Relaxed surfaces of Ta3CaN5O (P1)

Miller indices refer to the conventional cell with roughly a = 5.7 Å, b = 5.7 Å, c = 5.7 Å, alpha = 57.0°, beta = 56.8°, gamma = 56.5°. A slab's termination, or an adsorbate's site, needn't be the most stable one. Unless it was free, the lattice is the bulk crystal's, which may come from another functional.

A (112) slab (4 Ca, 20 N, 4 O and 12 Ta atoms), relaxed in r2SCAN with the first 17 atoms held:
40
Lattice="5.3726 0 0 -0.0875 7.9566 0 0 0 26.1413" pbc="T T F"
N 1.693 3.347 10.948
Ta 2.717 1.539 11.394
Ca 2.642 5.76 11.612
Ta 0.011 3.876 11.76
Ta 5.259 7.846 11.904
N 4.455 2.118 12.05
N 0.275 5.993 12.055
N 1.682 0.757 12.931
O 3.715 4.595 13.21
N 0.907 4.009 13.668
N 4.305 7.559 13.798
Ta -0.043 5.751 14.244
Ca 5.342 2.015 14.462
Ta 2.711 0.132 14.61
Ta 2.586 4.101 14.754
N 2.975 2.248 14.905
N 1.695 6.33 14.9
O 3.763 4.349 7.593
N 0.921 3.653 7.962
N 4.491 7.109 8.203
Ca 0.046 1.598 8.603
Ta 5.269 5.239 8.603
Ta 2.548 3.723 8.882
N 2.938 1.681 9.055
Ta 2.894 7.555 9.057
N 1.778 5.898 9.193
N 4.361 4.526 10.174
O 1.006 0.47 10.404
N 3.534 7.717 10.9
N 4.199 5.083 15.78
O 1.046 0.68 15.964
N 1.491 3.836 16.598
N 3.618 0.393 16.834
Ta 2.537 2.128 17.277
Ta 5.207 4.483 17.332
Ca 2.582 6.168 17.364
Ta 0.081 0.236 17.528
N 3.897 3.268 18.05
N 0.215 6.311 18.015
N 1.229 1.443 18.498

A (211) slab (4 Ca, 20 N, 4 O and 12 Ta atoms), relaxed in r2SCAN with the first 17 atoms held:
40
Lattice="5.4119 0 0 -0.0549 7.8053 0 0 0 26.288" pbc="T T F"
N 0.525 2.86 11.18
N 4.658 6.751 11.375
Ta 0.203 0.917 11.535
Ta 0.054 4.867 11.636
Ca 2.786 3.054 11.76
Ta 2.796 7.109 12.047
N 1.882 5.407 12.274
O 3.903 1.235 12.468
N 1.373 0.661 13.01
N 4.574 4.342 13.278
N 3.228 6.99 14.064
N 2.004 3.076 14.259
Ta 2.907 5.047 14.42
Ta 2.813 1.192 14.52
Ca 0.078 7.184 14.644
Ta 0.142 3.434 14.931
N 4.641 1.731 15.158
N 4.541 3.939 7.642
N 2.971 6.665 8.229
N 1.984 2.525 8.443
Ta 3.001 4.599 8.6
Ca 0.037 6.639 8.786
Ta 2.89 0.742 8.879
Ta 0.149 3.083 9.04
N 4.688 1.2 9.364
O 1.124 4.857 9.55
N 3.983 4.383 10.191
N 1.918 0.247 10.482
O 1.172 5.417 15.399
N 4.045 4.731 15.898
N 1.928 0.593 16.173
N 0.563 3.375 17.113
Ta 0.419 5.449 17.178
N 4.778 7.135 17.222
Ta 0.272 1.329 17.446
Ca 2.925 3.457 17.673
Ta 2.782 7.695 17.783
N 2.045 5.864 18.085
O 3.977 1.55 18.303
N 1.5 0.921 18.763

A (101) slab (3 Ca, 15 N, 3 O and 9 Ta atoms), relaxed in r2SCAN with the first 10 atoms held:
30
Lattice="5.4254 0 0 0.1101 5.7161 0 0 0 25.478" pbc="T T F"
O 2.27 3.19 11.438
N 0.827 0.471 11.493
Ca 0.093 3.661 11.753
Ta 2.819 1.074 11.923
N 3.738 5.227 12.751
N 4.192 2.185 12.997
Ta 0.108 0.782 13.485
Ta 2.835 3.669 13.642
N 1.66 1.864 13.651
N 1.009 4.55 14.04
O 5.027 5.625 7.612
N 3.584 2.913 7.695
Ca 2.783 0.648 7.75
Ta 5.205 3.75 8.23
N 0.964 2.129 8.871
N 1.592 4.842 9.048
Ta 2.643 3.305 9.45
Ta 0.062 0.567 9.649
N 4.42 4.264 9.85
N 3.643 1.248 10.147
O 4.917 0.733 15.447
N 3.701 3.734 15.417
Ca 2.658 0.967 15.597
Ta 0.349 4.172 15.956
N 1.17 2.597 16.674
N 1.6 5.277 17.039
Ta 3.066 3.82 17.249
Ta 5.286 1.092 17.311
N 4.498 5.017 17.624
N 3.831 2.104 17.903

A (100) slab (3 Ca, 15 N, 3 O and 9 Ta atoms), relaxed in r2SCAN with the first 10 atoms held:
30
Lattice="5.4119 0 0 2.7038 5.0374 0 0 0 28.0115" pbc="T T F"
N 4.662 2.004 11.979
Ta 2.8 2.682 12.325
N 6.735 4.347 12.337
Ta 5.471 0.61 13.271
N 1.886 1.417 13.486
N 3.233 3.74 14.047
Ca 5.494 4.23 14.411
N 4.578 1.119 14.918
Ta 2.912 2.351 15.45
O 6.612 3.145 16.033
N 2.414 1.037 7.403
N 2.211 3.987 7.934
Ta 5.761 4.39 8.064
Ta 2.868 2.35 8.716
N 4.774 2.861 8.964
Ca 5.615 0.611 9.745
N 3.261 0.2 9.775
N 1.848 2.498 10.528
Ta 5.595 3.706 10.964
O 3.836 4.523 11.609
N 2.002 0.636 16.457
Ta 5.61 1.405 16.59
N 4.079 2.956 16.892
Ta 5.404 4.241 17.829
N 4.515 0.268 17.965
N 6.149 2.419 18.602
Ca 3.074 2.447 19.079
N 4.424 4.636 19.38
Ta 5.576 0.837 19.493
O 4.314 1.326 20.692
